Relaxed structures from a DFT study of Zr on Cu's site at the 1/2⟨110⟩ edge dislocation in Cu (Fm-3m)

They can include metastable forms and reference structures, such as a clean host or a free molecule. Learned potentials proposed many of the starting structures, and made any amorphous part.

The defect in the dipole's cell (Cu743Zr), relaxed in PBEsol with the first 502 atoms held:
744
Lattice="39.2928 0 0 0.0652 24.6673 2.1821 0 0 8.7284" pbc="T T T"
Cu 12.999 1.242 0.629
Cu 15.63 1.194 0.639
Cu 18.799 7.198 0.646
Cu 26.096 0.787 0.714
Cu 28.706 0.751 0.716
Cu 31.32 0.75 0.717
Cu 33.928 0.782 0.716
Cu 23.487 0.863 0.704
Cu 36.534 0.855 0.705
Cu 20.872 0.974 0.684
Cu 39.145 0.963 0.687
Cu 18.251 1.096 0.66
Cu 4.413 7.314 0.707
Cu 16.393 7.328 0.745
Cu 6.801 7.376 0.841
Cu 14.007 7.36 0.882
Cu 9.194 7.347 0.952
Cu 11.606 7.337 0.968
Cu 11.69 3.262 1.247
Cu 1.09 3.043 1.344
Cu 19.637 3.057 1.338
Cu 3.714 3.163 1.313
Cu 6.355 3.248 1.277
Cu 14.358 3.248 1.267
Cu 17.007 3.177 1.303
Cu 9.016 3.266 1.251
Cu 25.071 9.005 1.345
Cu 27.552 8.967 1.328
Cu 30.038 8.955 1.322
Cu 32.524 8.962 1.328
Cu 35.009 8.998 1.342
Cu 27.433 2.8 1.384
Cu 30.016 2.782 1.385
Cu 32.599 2.797 1.386
Cu 35.184 2.846 1.381
Cu 22.25 2.94 1.364
Cu 24.846 2.852 1.379
Cu 37.776 2.931 1.367
Cu 22.6 9.085 1.366
Cu 37.483 9.075 1.36
Cu 0.648 9.191 1.385
Cu 20.147 9.207 1.397
Cu 17.708 9.346 1.448
Cu 25.18 15.216 1.362
Cu 34.923 15.206 1.37
Cu 22.742 15.31 1.433
Cu 15.269 9.433 1.52
Cu 20.303 15.45 1.482
Cu 17.848 15.568 1.511
Cu 12.832 9.444 1.587
Cu 10.356 5.27 1.825
Cu 13.034 5.269 1.841
Cu 4.961 5.233 1.935
Cu 15.742 5.24 1.909
Cu 7.671 5.276 1.856
Cu 28.846 17.306 1.912
Cu 31.258 17.299 1.918
Cu 21.044 5.02 2.031
Cu 38.989 5.01 2.039
Cu 2.3 5.124 2.001
Cu 18.425 5.138 1.986
Cu 26.448 17.282 2.005
Cu 33.654 17.268 2.021
Cu 28.745 4.833 2.072
Cu 31.298 4.831 2.073
Cu 23.625 4.925 2.056
Cu 26.189 4.862 2.068
Cu 33.853 4.858 2.071
Cu 36.414 4.918 2.061
Cu 28.811 11.034 2.053
Cu 31.277 11.031 2.054
Cu 33.744 11.046 2.075
Cu 23.883 11.112 2.106
Cu 26.346 11.054 2.075
Cu 36.209 11.102 2.103
Cu 21.429 11.22 2.137
Cu 24.061 17.325 2.143
Cu 18.982 11.357 2.171
Cu 16.533 11.468 2.212
Cu 21.652 17.459 2.234
Cu 27.432 23.404 2.246
Cu 30.076 23.39 2.249
Cu 32.718 23.4 2.246
Cu 24.803 23.457 2.235
Cu 35.344 23.451 2.234
Cu 22.181 23.559 2.213
Cu 19.561 23.681 2.189
Cu 16.947 23.789 2.17
Cu 19.193 17.585 2.266
Cu 14.316 1.224 2.814
Cu 16.941 1.15 2.831
Cu 24.998 6.94 2.784
Cu 27.512 6.899 2.781
Cu 30.03 6.886 2.78
Cu 32.547 6.896 2.782
Cu 35.064 6.934 2.784
Cu 22.495 7.017 2.787
Cu 37.572 7.008 2.784
Cu 0.765 7.115 2.794
Cu 20.02 7.13 2.805
Cu 3.209 7.248 2.841
Cu 25.143 13.148 2.826
Cu 27.597 13.119 2.782
Cu 30.048 13.114 2.764
Cu 32.5 13.112 2.784
Cu 34.956 13.138 2.828
Cu 30.013 0.746 2.898
Cu 24.791 0.82 2.893
Cu 27.4 0.765 2.898
Cu 32.625 0.761 2.899
Cu 35.231 0.814 2.894
Cu 22.18 0.915 2.877
Cu 37.838 0.906 2.879
Cu 19.562 1.036 2.854
Cu 17.591 7.269 2.869
Cu 22.69 13.235 2.871
Cu 20.244 13.369 2.907
Cu 17.794 13.494 2.938
Cu 5.608 7.36 2.953
Cu 15.2 7.36 2.996
Cu 20.692 19.578 3.042
Cu 18.099 19.684 3.009
Cu 12.81 7.347 3.118
Cu 7.995 7.365 3.088
Cu 23.334 19.458 3.099
Cu 10.399 7.336 3.155
Cu 26.039 19.384 3.182
Cu 28.735 19.375 3.229
Cu 31.409 19.37 3.226
Cu 34.108 19.375 3.173
Cu 7.683 3.263 3.444
Cu 10.353 3.264 3.428
Cu 13.026 3.259 3.437
Cu 20.946 2.996 3.534
Cu 39.077 2.984 3.539
Cu 2.4 3.104 3.512
Cu 18.324 3.12 3.504
Cu 5.032 3.214 3.477
Cu 15.685 3.222 3.467
Cu 23.833 9.04 3.537
Cu 26.311 8.982 3.518
Cu 28.795 8.958 3.506
Cu 31.281 8.956 3.506
Cu 33.767 8.975 3.517
Cu 36.248 9.031 3.533
Cu 26.4 15.2 3.506
Cu 28.835 15.202 3.456
Cu 31.267 15.197 3.458
Cu 33.703 15.189 3.514
Cu 26.14 2.821 3.565
Cu 28.725 2.787 3.567
Cu 31.308 2.786 3.568
Cu 33.891 2.817 3.567
Cu 23.549 2.892 3.555
Cu 36.479 2.884 3.558
Cu 21.371 9.142 3.562
Cu 38.715 9.129 3.553
Cu 18.926 9.278 3.602
Cu 36.143 15.245 3.589
Cu 23.96 15.253 3.582
Cu 21.523 15.38 3.643
Cu 14.05 9.445 3.74
Cu 16.489 9.4 3.664
Cu 19.077 15.513 3.68
Cu 16.613 15.611 3.704
Cu 22.108 21.536 3.732
Cu 19.487 21.659 3.703
Cu 16.885 21.76 3.683
Cu 24.745 21.429 3.769
Cu 27.402 21.386 3.801
Cu 30.075 21.38 3.811
Cu 32.746 21.379 3.798
Cu 35.399 21.422 3.766
Cu 9.018 5.274 4.016
Cu 11.693 5.269 4.009
Cu 17.093 5.196 4.133
Cu 6.315 5.265 4.074
Cu 14.385 5.262 4.051
Cu 27.644 17.294 4.13
Cu 30.053 17.308 4.084
Cu 32.459 17.282 4.141
Cu 24.909 4.889 4.246
Cu 35.132 4.884 4.25
Cu 22.338 4.968 4.228
Cu 37.699 4.961 4.234
Cu 0.993 5.065 4.204
Cu 19.741 5.077 4.194
Cu 3.622 5.183 4.154
Cu 27.579 11.041 4.244
Cu 30.044 11.031 4.232
Cu 32.511 11.035 4.245
Cu 27.468 4.844 4.253
Cu 30.021 4.828 4.255
Cu 32.575 4.841 4.255
Cu 25.114 11.077 4.273
Cu 34.978 11.068 4.271
Cu 37.438 11.149 4.3
Cu 22.654 11.16 4.304
Cu 20.205 11.288 4.336
Cu 25.255 17.287 4.257
Cu 34.846 17.277 4.274
Cu 15.642 23.831 4.346
Cu 17.758 11.419 4.373
Cu 15.305 11.501 4.418
Cu 22.862 17.388 4.38
Cu 20.428 17.526 4.438
Cu 26.115 23.425 4.424
Cu 28.753 23.394 4.43
Cu 31.399 23.391 4.43
Cu 34.033 23.419 4.424
Cu 23.492 23.503 4.407
Cu 36.653 23.495 4.406
Cu 20.87 23.62 4.383
Cu 18.253 23.739 4.361
Cu 17.949 17.636 4.453
Cu 20.872 0.974 5.048
Cu 18.251 1.096 5.024
Cu 12.999 1.242 4.993
Cu 15.63 1.194 5.003
Cu 26.254 6.915 4.964
Cu 28.771 6.889 4.962
Cu 31.288 6.888 4.963
Cu 33.806 6.911 4.966
Cu 23.744 6.974 4.967
Cu 36.32 6.966 4.966
Cu 21.253 7.069 4.975
Cu 38.819 7.058 4.969
Cu 1.993 7.179 4.992
Cu 18.799 7.198 5.011
Cu 26.37 13.128 4.984
Cu 28.823 13.116 4.951
Cu 31.274 13.112 4.952
Cu 33.728 13.119 4.987
Cu 23.916 13.183 5.031
Cu 36.183 13.174 5.033
Cu 26.096 0.787 5.079
Cu 28.706 0.751 5.08
Cu 31.32 0.75 5.081
Cu 33.928 0.782 5.08
Cu 23.487 0.863 5.068
Cu 36.534 0.855 5.07
Cu 39.145 0.963 5.051
Cu 4.413 7.314 5.071
Cu 16.393 7.328 5.109
Cu 21.467 13.3 5.072
Cu 19.02 13.436 5.105
Cu 16.565 13.54 5.136
Cu 6.801 7.376 5.206
Cu 14.007 7.36 5.246
Cu 22.005 19.517 5.248
Cu 19.391 19.634 5.205
Cu 16.812 19.727 5.182
Cu 9.194 7.347 5.316
Cu 11.606 7.337 5.332
Cu 24.681 19.411 5.322
Cu 35.464 19.403 5.313
Cu 27.392 19.376 5.395
Cu 30.071 19.374 5.415
Cu 32.754 19.367 5.389
Cu 6.355 3.248 5.641
Cu 14.358 3.248 5.632
Cu 9.016 3.266 5.615
Cu 11.69 3.262 5.612
Cu 30.051 15.202 5.632
Cu 27.433 2.8 5.749
Cu 35.184 2.846 5.746
Cu 22.25 2.94 5.728
Cu 24.846 2.852 5.743
Cu 37.776 2.931 5.731
Cu 1.09 3.043 5.708
Cu 19.637 3.057 5.702
Cu 3.714 3.163 5.677
Cu 17.007 3.177 5.668
Cu 25.071 9.005 5.709
Cu 27.552 8.967 5.693
Cu 30.038 8.955 5.686
Cu 32.524 8.962 5.692
Cu 35.009 8.998 5.707
Cu 22.6 9.085 5.73
Cu 37.483 9.075 5.724
Cu 25.18 15.216 5.727
Cu 27.619 15.199 5.657
Cu 32.484 15.189 5.662
Cu 34.923 15.206 5.734
Cu 30.016 2.782 5.75
Cu 32.599 2.797 5.75
Cu 0.648 9.191 5.75
Cu 20.147 9.207 5.761
Cu 17.708 9.346 5.812
Cu 22.742 15.31 5.798
Cu 20.303 15.45 5.846
Cu 15.269 9.433 5.884
Cu 17.848 15.568 5.875
Cu 23.424 21.477 5.933
Cu 20.795 21.598 5.898
Cu 18.184 21.713 5.874
Cu 12.832 9.444 5.951
Cu 26.071 21.399 5.969
Cu 28.737 21.382 5.991
Cu 31.411 21.378 5.99
Cu 34.075 21.391 5.966
Cu 7.671 5.276 6.22
Cu 10.356 5.27 6.189
Cu 13.034 5.268 6.205
Cu 18.425 5.138 6.35
Cu 4.961 5.233 6.299
Cu 15.742 5.24 6.273
Cu 28.846 17.306 6.276
Cu 31.258 17.299 6.282
Cu 28.745 4.833 6.436
Cu 31.298 4.831 6.437
Cu 23.625 4.925 6.421
Cu 26.189 4.862 6.432
Cu 33.853 4.858 6.435
Cu 36.414 4.918 6.425
Cu 21.044 5.02 6.395
Cu 38.989 5.01 6.403
Cu 2.3 5.124 6.365
Cu 28.811 11.034 6.417
Cu 31.277 11.031 6.418
Cu 33.744 11.046 6.439
Cu 26.346 11.054 6.439
Cu 26.448 17.282 6.369
Cu 33.654 17.268 6.385
Cu 23.883 11.112 6.471
Cu 36.209 11.102 6.468
Cu 21.429 11.22 6.501
Cu 18.982 11.357 6.535
Cu 24.061 17.325 6.507
Cu 16.947 23.789 6.534
Cu 16.533 11.468 6.577
Cu 21.652 17.459 6.599
Cu 19.193 17.585 6.631
Cu 27.432 23.404 6.61
Cu 30.076 23.39 6.613
Cu 32.718 23.4 6.61
Cu 24.803 23.457 6.599
Cu 35.344 23.451 6.598
Cu 22.181 23.559 6.577
Cu 19.561 23.681 6.553
Cu 24.998 6.94 7.148
Cu 27.512 6.899 7.145
Cu 30.03 6.886 7.144
Cu 32.547 6.896 7.146
Cu 35.064 6.934 7.148
Cu 37.572 7.008 7.148
Cu 27.597 13.119 7.146
Cu 30.049 13.114 7.128
Cu 32.5 13.112 7.148
Cu 22.18 0.915 7.241
Cu 37.838 0.906 7.243
Cu 19.562 1.036 7.218
Cu 14.316 1.224 7.178
Cu 16.941 1.15 7.195
Cu 22.495 7.017 7.151
Cu 0.765 7.115 7.157
Cu 20.02 7.13 7.168
Cu 3.209 7.248 7.204
Cu 17.591 7.269 7.233
Cu 25.143 13.148 7.19
Cu 34.956 13.138 7.192
Cu 22.69 13.235 7.235
Cu 30.013 0.746 7.262
Cu 24.791 0.82 7.256
Cu 27.4 0.765 7.262
Cu 32.625 0.761 7.263
Cu 35.231 0.814 7.258
Cu 5.608 7.36 7.316
Cu 20.244 13.369 7.271
Cu 17.794 13.494 7.303
Cu 15.2 7.36 7.36
Cu 20.692 19.578 7.406
Cu 18.099 19.684 7.374
Cu 10.399 7.336 7.519
Cu 12.809 7.347 7.482
Cu 7.995 7.365 7.452
Cu 26.039 19.384 7.546
Cu 34.108 19.375 7.537
Cu 23.334 19.458 7.463
Cu 28.735 19.375 7.593
Cu 31.409 19.37 7.59
Cu 5.032 3.214 7.841
Cu 15.685 3.222 7.83
Cu 7.683 3.263 7.808
Cu 10.353 3.264 7.792
Cu 13.026 3.259 7.801
Cu 28.835 15.202 7.82
Cu 31.267 15.197 7.823
Cu 26.14 2.821 7.929
Cu 28.725 2.787 7.931
Cu 31.308 2.786 7.932
Cu 33.891 2.817 7.931
Cu 23.549 2.892 7.919
Cu 36.479 2.884 7.921
Cu 20.946 2.996 7.898
Cu 39.077 2.984 7.902
Cu 2.4 3.104 7.875
Cu 18.324 3.12 7.868
Cu 23.833 9.04 7.901
Cu 26.311 8.982 7.882
Cu 28.795 8.958 7.869
Cu 31.281 8.956 7.869
Cu 33.767 8.975 7.881
Cu 36.248 9.031 7.896
Cu 21.371 9.142 7.926
Cu 38.715 9.129 7.917
Cu 26.4 15.2 7.871
Cu 33.703 15.189 7.878
Cu 23.96 15.253 7.947
Cu 18.926 9.278 7.965
Cu 16.489 9.4 8.028
Cu 36.143 15.245 7.954
Cu 21.523 15.379 8.007
Cu 19.077 15.513 8.045
Cu 16.885 21.76 8.048
Cu 14.05 9.445 8.104
Cu 16.613 15.611 8.069
Cu 24.745 21.429 8.134
Cu 35.399 21.422 8.13
Cu 22.108 21.536 8.097
Cu 19.487 21.659 8.067
Cu 27.402 21.386 8.165
Cu 30.075 21.38 8.176
Cu 32.746 21.379 8.162
Cu 6.315 5.265 8.438
Cu 9.018 5.274 8.38
Cu 11.693 5.269 8.373
Cu 14.385 5.262 8.414
Cu 30.053 17.308 8.448
Cu 3.622 5.183 8.518
Cu 17.093 5.196 8.497
Cu 27.644 17.294 8.494
Cu 32.459 17.282 8.506
Cu 27.468 4.844 8.616
Cu 30.021 4.828 8.618
Cu 32.575 4.841 8.619
Cu 24.909 4.889 8.609
Cu 35.132 4.884 8.613
Cu 22.338 4.968 8.592
Cu 37.699 4.961 8.597
Cu 0.993 5.065 8.568
Cu 19.741 5.077 8.558
Cu 27.579 11.041 8.608
Cu 30.044 11.031 8.596
Cu 32.511 11.035 8.608
Cu 25.114 11.077 8.637
Cu 34.978 11.068 8.635
Cu 25.255 17.287 8.622
Cu 34.846 17.277 8.638
Cu 37.438 11.149 8.663
Cu 22.654 11.16 8.668
Cu 20.205 11.288 8.699
Cu 17.758 11.419 8.737
Cu 22.862 17.388 8.744
Cu 20.87 23.62 8.748
Cu 18.253 23.739 8.725
Cu 15.642 23.831 8.711
Cu 15.305 11.501 8.782
Cu 20.428 17.526 8.803
Cu 17.949 17.636 8.818
Cu 26.115 23.425 8.789
Cu 28.753 23.394 8.795
Cu 31.399 23.391 8.795
Cu 34.033 23.419 8.789
Cu 23.492 23.503 8.771
Cu 36.653 23.495 8.771
Cu 26.254 6.915 9.328
Cu 28.771 6.889 9.326
Cu 31.288 6.888 9.327
Cu 33.806 6.911 9.329
Cu 23.744 6.974 9.331
Cu 36.32 6.966 9.33
Cu 21.253 7.069 9.338
Cu 38.819 7.058 9.332
Cu 26.37 13.128 9.349
Cu 28.823 13.116 9.315
Cu 31.274 13.112 9.317
Cu 1.993 7.179 9.356
Cu 33.728 13.119 9.352
Cu 23.916 13.183 9.396
Cu 36.183 13.174 9.398
Cu 21.467 13.3 9.436
Cu 19.02 13.436 9.47
Cu 16.565 13.54 9.501
Cu 16.812 19.727 9.546
Cu 22.005 19.517 9.613
Cu 19.391 19.634 9.57
Cu 24.681 19.411 9.687
Cu 35.464 19.403 9.677
Cu 27.392 19.376 9.76
Cu 30.071 19.374 9.78
Cu 32.754 19.367 9.753
Cu 27.619 15.199 10.022
Cu 30.051 15.202 9.997
Cu 32.484 15.189 10.027
Cu 18.184 21.713 10.239
Cu 26.071 21.399 10.334
Cu 34.075 21.391 10.331
Cu 23.424 21.477 10.297
Cu 20.795 21.598 10.263
Cu 28.737 21.382 10.356
Cu 31.411 21.378 10.355
Cu 5.088 1.188 0.638
Cu 7.713 1.244 0.625
Cu 10.354 1.256 0.625
Cu 2.469 1.085 0.663
Cu 3.088 9.327 1.432
Cu 37.357 15.302 1.439
Cu 5.526 9.427 1.502
Cu 0.501 15.438 1.483
Cu 2.956 15.557 1.511
Cu 15.38 15.642 1.531
Cu 12.902 15.677 1.544
Cu 7.967 9.45 1.577
Cu 10.401 9.44 1.609
Cu 5.433 15.63 1.56
Cu 7.928 15.67 1.576
Cu 10.418 15.687 1.551
Cu 38.662 11.206 2.131
Cu 6.505 23.872 2.138
Cu 1.816 11.341 2.164
Cu 4.264 11.455 2.209
Cu 36.036 17.319 2.159
Cu 38.442 17.452 2.246
Cu 37.959 23.552 2.215
Cu 1.282 23.672 2.193
Cu 3.898 23.784 2.164
Cu 9.115 23.898 2.15
Cu 11.732 23.897 2.162
Cu 14.342 23.865 2.163
Cu 6.721 11.501 2.268
Cu 9.176 11.526 2.292
Cu 11.627 11.527 2.29
Cu 14.08 11.516 2.258
Cu 1.603 17.576 2.273
Cu 4.064 17.668 2.279
Cu 6.637 17.728 2.276
Cu 14.203 17.732 2.276
Cu 16.704 17.677 2.273
Cu 9.216 17.755 2.28
Cu 11.696 17.756 2.279
Cu 3.779 1.141 2.831
Cu 6.399 1.226 2.81
Cu 9.032 1.254 2.805
Cu 11.678 1.252 2.808
Cu 1.16 1.023 2.856
Cu 37.405 13.224 2.87
Cu 0.555 13.354 2.903
Cu 3.004 13.478 2.937
Cu 5.469 13.561 2.983
Cu 7.939 13.599 3.01
Cu 10.41 13.606 3.007
Cu 12.875 13.6 2.993
Cu 15.337 13.57 2.968
Cu 0.135 19.57 3.043
Cu 2.724 19.677 3.013
Cu 5.3 19.761 2.958
Cu 7.872 19.807 2.954
Cu 10.431 19.819 2.99
Cu 12.983 19.806 2.992
Cu 15.536 19.762 2.994
Cu 36.8 19.451 3.093
Cu 1.867 9.254 3.586
Cu 4.307 9.383 3.647
Cu 38.572 15.369 3.646
Cu 6.544 21.857 3.627
Cu 6.747 9.439 3.727
Cu 1.718 15.498 3.68
Cu 4.179 15.589 3.704
Cu 9.187 15.671 3.733
Cu 11.668 15.68 3.73
Cu 14.144 15.662 3.72
Cu 38.027 21.529 3.733
Cu 1.353 21.649 3.705
Cu 3.957 21.752 3.674
Cu 14.3 21.829 3.677
Cu 9.128 21.858 3.662
Cu 11.715 21.859 3.675
Cu 9.184 9.441 3.782
Cu 11.619 9.434 3.784
Cu 6.679 15.663 3.75
Cu 0.592 11.272 4.329
Cu 5.202 23.831 4.335
Cu 7.81 23.887 4.329
Cu 10.42 23.899 4.336
Cu 13.034 23.883 4.342
Cu 3.032 11.389 4.363
Cu 5.49 11.483 4.414
Cu 37.234 17.383 4.394
Cu 0.37 17.516 4.442
Cu 5.328 17.7 4.382
Cu 7.949 17.742 4.38
Cu 39.27 23.609 4.384
Cu 2.594 23.728 4.358
Cu 7.95 11.514 4.459
Cu 10.41 11.508 4.474
Cu 12.853 11.523 4.46
Cu 2.834 17.622 4.464
Cu 12.95 17.746 4.454
Cu 15.452 17.709 4.457
Cu 10.453 17.753 4.466
Cu 2.467 1.086 5.026
Cu 5.087 1.191 5.002
Cu 7.713 1.247 4.989
Cu 10.356 1.258 4.988
Cu 38.628 13.288 5.071
Cu 1.775 13.418 5.103
Cu 4.217 13.488 5.129
Cu 6.584 19.859 5.102
Cu 6.704 13.556 5.172
Cu 9.192 13.565 5.182
Cu 11.645 13.603 5.186
Cu 14.105 13.591 5.165
Cu 38.122 19.51 5.244
Cu 1.438 19.624 5.204
Cu 4.029 19.714 5.178
Cu 9.136 19.806 5.167
Cu 11.703 19.813 5.169
Cu 14.258 19.787 5.173
Cu 3.088 9.325 5.797
Cu 37.356 15.302 5.803
Cu 5.244 21.816 5.846
Cu 7.843 21.87 5.84
Cu 10.422 21.863 5.849
Cu 5.526 9.424 5.867
Cu 7.967 9.447 5.941
Cu 0.496 15.437 5.85
Cu 2.941 15.547 5.874
Cu 5.394 15.552 5.878
Cu 7.967 15.593 5.896
Cu 15.381 15.642 5.895
Cu 10.432 15.675 5.914
Cu 12.907 15.675 5.91
Cu 36.714 21.471 5.932
Cu 39.338 21.59 5.897
Cu 2.656 21.704 5.868
Cu 13.008 21.849 5.855
Cu 15.592 21.8 5.861
Cu 10.401 9.437 5.975
Cu 38.664 11.207 6.496
Cu 1.817 11.34 6.53
Cu 36.028 17.318 6.523
Cu 3.894 23.789 6.53
Cu 6.505 23.873 6.513
Cu 9.118 23.904 6.517
Cu 11.729 23.896 6.521
Cu 14.34 23.864 6.525
Cu 4.264 11.449 6.574
Cu 6.721 11.501 6.623
Cu 14.079 11.517 6.624
Cu 38.427 17.452 6.609
Cu 1.562 17.576 6.638
Cu 4.02 17.671 6.642
Zr 6.639 17.736 6.646
Cu 14.216 17.732 6.64
Cu 16.711 17.677 6.637
Cu 9.261 17.757 6.642
Cu 11.737 17.755 6.643
Cu 37.961 23.551 6.577
Cu 1.285 23.671 6.552
Cu 9.177 11.519 6.657
Cu 11.627 11.526 6.656
Cu 1.153 1.031 7.225
Cu 3.778 1.143 7.196
Cu 6.398 1.23 7.172
Cu 9.031 1.257 7.169
Cu 11.684 1.259 7.177
Cu 37.407 13.226 7.235
Cu 0.56 13.357 7.272
Cu 3.01 13.483 7.304
Cu 5.468 13.541 7.345
Cu 15.335 13.571 7.333
Cu 7.94 13.576 7.372
Cu 10.404 13.611 7.374
Cu 12.871 13.602 7.362
Cu 0.131 19.57 7.404
Cu 2.703 19.687 7.376
Cu 5.237 19.837 7.378
Cu 10.45 19.831 7.354
Cu 12.988 19.807 7.353
Cu 15.536 19.762 7.358
Cu 7.929 19.893 7.373
Cu 36.801 19.45 7.456
Cu 1.869 9.258 7.952
Cu 4.307 9.385 8.012
Cu 38.574 15.371 8.012
Cu 1.73 15.504 8.048
Cu 14.301 21.83 8.041
Cu 6.543 21.851 8.024
Cu 9.166 21.908 8.044
Cu 11.725 21.867 8.038
Cu 6.747 9.444 8.09
Cu 9.184 9.444 8.147
Cu 4.205 15.612 8.07
Cu 6.681 15.581 8.15
Cu 9.161 15.694 8.097
Cu 11.656 15.686 8.097
Cu 14.142 15.664 8.085
Cu 38.027 21.529 8.096
Cu 1.341 21.656 8.069
Cu 3.915 21.797 8.055
Cu 11.616 9.44 8.151
Cu 0.596 11.274 8.694
Cu 3.04 11.405 8.732
Cu 39.267 23.612 8.75
Cu 2.575 23.749 8.731
Cu 5.199 23.834 8.702
Cu 7.81 23.892 8.696
Cu 10.438 23.921 8.71
Cu 13.038 23.886 8.707
Cu 5.492 11.489 8.782
Cu 7.949 11.518 8.828
Cu 10.401 11.528 8.843
Cu 12.851 11.525 8.825
Cu 37.234 17.383 8.758
Cu 0.369 17.518 8.815
Cu 2.832 17.632 8.818
Cu 12.951 17.748 8.829
Cu 15.453 17.71 8.82
Cu 10.455 17.764 8.82
Cu 5.322 17.706 8.904
Cu 7.953 17.75 8.905
Cu 38.629 13.288 9.434
Cu 1.785 13.426 9.468
Cu 4.24 13.532 9.505
Cu 11.637 13.611 9.55
Cu 14.104 13.591 9.529
Cu 3.991 19.732 9.55
Cu 6.587 19.779 9.499
Cu 9.173 19.827 9.537
Cu 11.716 19.82 9.538
Cu 14.26 19.789 9.538
Cu 6.704 13.551 9.568
Cu 9.17 13.61 9.556
Cu 38.119 19.51 9.611
Cu 1.424 19.629 9.573
Cu 2.644 21.71 10.24
Cu 5.248 21.795 10.202
Cu 7.84 21.848 10.197
Cu 15.593 21.801 10.226
Cu 10.433 21.87 10.22
Cu 13.013 21.852 10.225
Cu 36.713 21.472 10.296
Cu 39.332 21.593 10.267
